Relaxed structures: P-3m1 SrMg2Sb2(0001) on P4/nmm LaSF(001)

5 cells of SrMg2Sb2(0001) on 6 of LaSF(001), with [1-100] along [100]; the film is strained by +2.8% and −1.1% in the plane and −0.4% along its normal. The learned potential PET-MAD placed the film on the substrate, for up to three pairs of terminations. DFT then relaxed up to 6 Å on each side of the interface, with the rest of the substrate held and the rest of the film rigid, and the same atoms of each slab alone.

The interface (36 F, 36 La, 30 Mg, 36 S, 30 Sb and 15 Sr atoms), relaxed in r2SCAN+rVV10:
183
Lattice="-8.0772 0 0 -4.0386 -12.1158 0 0 0 56" pbc="T T F"
S -10.094 -12.115 6.885
S -6.056 -12.115 6.885
S -10.094 -8.076 6.885
S -6.056 -8.076 6.885
S -6.056 -4.037 6.885
S -2.017 -4.037 6.885
La -8.073 -10.101 7.78
La -4.034 -10.101 7.78
La -8.073 -6.063 7.78
La -4.034 -6.063 7.78
La -8.073 -2.024 7.78
La -4.034 -2.024 7.78
F -10.094 -10.1 9.395
F -6.055 -10.1 9.395
F -8.072 -8.082 9.397
F -4.033 -8.082 9.397
F -10.094 -6.062 9.395
F -6.055 -6.062 9.395
F -8.072 -4.043 9.397
F -4.033 -4.043 9.397
F -6.055 -2.023 9.395
F -2.017 -2.023 9.395
F -8.072 -0.005 9.397
F -4.033 -0.005 9.397
La -10.094 -8.079 11.001
La -6.056 -8.079 11.001
La -6.056 -4.04 11.001
La -2.017 -4.04 11.001
La -6.056 -0.002 11.001
La -2.017 -0.002 11.001
S -8.077 -10.097 11.825
S -4.039 -10.097 11.825
S -8.077 -6.058 11.825
S -4.039 -6.058 11.825
S -8.077 -2.019 11.825
S -4.039 -2.019 11.825
S -10.097 -8.077 13.93
S -6.058 -8.077 13.93
S -6.058 -4.039 13.93
S -2.019 -4.039 13.93
S -6.058 0 13.93
S -2.019 0 13.93
La -8.077 -10.097 14.753
La -4.039 -10.097 14.753
La -8.077 -6.058 14.753
La -4.039 -6.058 14.753
La -8.077 -2.019 14.753
La -4.039 -2.019 14.753
F -10.097 -10.097 16.344
F -6.058 -10.097 16.344
F -8.077 -8.077 16.344
F -4.039 -8.077 16.344
F -6.058 -6.058 16.344
F -2.019 -6.058 16.344
F -8.077 -4.039 16.344
F -4.039 -4.039 16.344
F -6.058 -2.019 16.344
F -2.019 -2.019 16.344
F -4.039 0 16.344
F 0 0 16.344
La -10.097 -8.077 17.935
La -6.058 -8.077 17.935
La -6.058 -4.039 17.935
La -2.019 -4.039 17.935
La -6.058 0 17.935
La -2.019 0 17.935
S -8.077 -10.097 18.757
S -4.039 -10.097 18.757
S -8.077 -6.058 18.757
S -4.039 -6.058 18.757
S -8.077 -2.019 18.757
S -4.039 -2.019 18.757
S -10.097 -8.077 20.863
S -6.058 -8.077 20.863
S -6.058 -4.039 20.863
S -2.019 -4.039 20.863
S -6.058 0 20.863
S -2.019 0 20.863
La -8.065 -10.097 21.658
La -4.061 -10.097 21.686
La -8.067 -6.05 21.683
La -4.046 -6.059 21.677
La -8.083 -2.02 21.678
La -4.03 -2.028 21.684
F -10.067 -10.099 23.244
F -6.11 -10.098 23.235
F -4.037 -8.06 23.231
F -8.075 -0.02 23.234
F -8.082 -8.046 23.297
F -10.084 -6.046 23.298
F -6.057 -6.038 23.307
F -4.036 -4.087 23.332
F -8.074 -3.993 23.333
F -6.045 -2.033 23.301
F -2.018 -2.041 23.307
F -4.043 -0.036 23.298
La -10.117 -12.088 24.787
La -10.118 -8.107 24.78
La -6.059 -8.082 24.917
La -2.022 -4.066 24.914
La -6.06 -4.016 24.919
La -2.02 0.001 24.914
S -4.081 -10.096 25.571
S -8.078 -10.1 25.655
S -8.065 -5.994 25.722
S -4.024 -2.091 25.726
S -4.01 -6.206 25.761
S -8.049 -1.878 25.761
Mg -7.782 -10.115 28.128
Mg -3.715 -7.485 28.106
Mg -7.754 -0.633 28.109
Mg -7.765 -5.406 28.159
Mg -3.724 -2.707 28.16
Sb -10.488 -10.12 28.792
Sb -6.379 -7.769 28.799
Sb -2.34 -0.344 28.805
Sb -2.35 -5.107 28.89
Sb -6.387 -3.011 28.885
Sr -5.046 -10.115 30.872
Sr -9.095 -7.704 30.855
Sr -5.044 -5.29 30.909
Sr -1.005 -2.826 30.908
Sr -5.056 -0.413 30.857
Sb -7.753 -10.116 32.886
Sb -3.714 -7.693 32.886
Sb -7.753 -5.27 32.886
Sb -3.714 -2.846 32.886
Sb -7.753 -0.423 32.886
Mg -10.471 -10.116 33.775
Mg -6.432 -7.693 33.775
Mg -2.394 -5.27 33.775
Mg -6.432 -2.847 33.775
Mg -2.394 -0.424 33.775
Mg -7.732 -10.117 35.782
Mg -3.693 -7.694 35.782
Mg -7.732 -5.271 35.782
Mg -3.693 -2.847 35.782
Mg -7.732 -0.424 35.782
Sb -10.452 -10.117 36.673
Sb -6.413 -7.694 36.673
Sb -2.374 -5.27 36.673
Sb -6.413 -2.847 36.673
Sb -2.374 -0.424 36.673
Sr -5.063 -10.117 38.676
Sr -9.102 -7.694 38.676
Sr -5.063 -5.271 38.676
Sr -1.025 -2.848 38.676
Sr -5.063 -0.425 38.676
Sb -7.753 -10.116 40.677
Sb -3.714 -7.693 40.677
Sb -7.753 -5.27 40.677
Sb -3.714 -2.846 40.677
Sb -7.753 -0.423 40.677
Mg -10.471 -10.116 41.566
Mg -6.432 -7.693 41.566
Mg -2.394 -5.27 41.566
Mg -6.432 -2.847 41.566
Mg -2.394 -0.424 41.566
Mg -7.732 -10.117 43.573
Mg -3.693 -7.694 43.573
Mg -7.732 -5.271 43.573
Mg -3.693 -2.847 43.573
Mg -7.732 -0.424 43.573
Sb -10.452 -10.117 44.463
Sb -6.413 -7.694 44.463
Sb -2.374 -5.27 44.463
Sb -6.413 -2.847 44.463
Sb -2.374 -0.424 44.463
Sr -5.076 -10.118 46.442
Sr -9.114 -7.695 46.442
Sr -5.076 -5.271 46.442
Sr -1.037 -2.848 46.442
Sr -5.076 -0.425 46.442
Sb -7.761 -10.119 48.54
Sb -3.723 -7.696 48.54
Sb -7.761 -5.272 48.54
Sb -3.723 -2.849 48.54
Sb -7.761 -0.426 48.54
Mg -10.485 -10.116 49.071
Mg -6.446 -7.693 49.071
Mg -2.408 -5.27 49.071
Mg -6.446 -2.846 49.071
Mg -2.408 -0.423 49.071

The strained slab of P-3m1 SrMg2Sb2(0001) alone (30 Mg, 30 Sb and 15 Sr atoms), relaxed in r2SCAN+rVV10:
75
Lattice="-8.0772 0 0 -4.0386 -12.1158 0 0 0 34.56" pbc="T T F"
Mg -7.734 -10.12 6.884
Mg -3.697 -7.699 6.884
Mg -7.734 -5.275 6.884
Mg -3.695 -2.852 6.883
Mg -7.734 -0.428 6.884
Sb -10.454 -10.122 7.418
Sb -6.417 -7.699 7.418
Sb -2.378 -5.276 7.417
Sb -6.416 -2.852 7.42
Sb -2.377 -0.429 7.416
Sr -5.053 -10.125 9.514
Sr -9.093 -7.701 9.514
Sr -5.053 -5.279 9.514
Sr -1.014 -2.856 9.513
Sr -5.053 -0.432 9.515
Sb -7.759 -10.124 11.492
Sb -3.72 -7.701 11.492
Sb -7.759 -5.278 11.492
Sb -3.72 -2.855 11.492
Sb -7.759 -0.432 11.492
Mg -10.477 -10.125 12.381
Mg -6.439 -7.702 12.381
Mg -2.4 -5.278 12.381
Mg -6.439 -2.855 12.381
Mg -2.4 -0.432 12.381
Mg -7.738 -10.125 14.388
Mg -3.7 -7.702 14.388
Mg -7.738 -5.279 14.388
Mg -3.7 -2.856 14.388
Mg -7.738 -0.433 14.388
Sb -10.458 -10.125 15.278
Sb -6.419 -7.702 15.278
Sb -2.381 -5.279 15.278
Sb -6.419 -2.856 15.278
Sb -2.381 -0.433 15.278
Sr -5.069 -10.126 17.282
Sr -9.108 -7.703 17.282
Sr -5.069 -5.28 17.282
Sr -1.031 -2.857 17.282
Sr -5.069 -0.433 17.282
Sb -7.759 -10.124 19.283
Sb -3.72 -7.701 19.283
Sb -7.759 -5.278 19.283
Sb -3.72 -2.855 19.283
Sb -7.759 -0.432 19.283
Mg -10.477 -10.125 20.172
Mg -6.439 -7.702 20.172
Mg -2.4 -5.278 20.172
Mg -6.439 -2.855 20.172
Mg -2.4 -0.432 20.172
Mg -7.738 -10.125 22.179
Mg -3.7 -7.702 22.179
Mg -7.738 -5.279 22.179
Mg -3.7 -2.856 22.179
Mg -7.738 -0.433 22.179
Sb -10.458 -10.125 23.069
Sb -6.419 -7.702 23.069
Sb -2.381 -5.279 23.069
Sb -6.419 -2.856 23.069
Sb -2.381 -0.433 23.069
Sr -5.082 -10.126 25.047
Sr -9.12 -7.703 25.047
Sr -5.082 -5.28 25.047
Sr -1.043 -2.857 25.047
Sr -5.082 -0.434 25.047
Sb -7.767 -10.127 27.145
Sb -3.729 -7.704 27.145
Sb -7.767 -5.281 27.145
Sb -3.729 -2.858 27.145
Sb -7.767 -0.434 27.145
Mg -10.491 -10.124 27.677
Mg -6.452 -7.701 27.677
Mg -2.414 -5.278 27.677
Mg -6.452 -2.855 27.677
Mg -2.414 -0.432 27.677
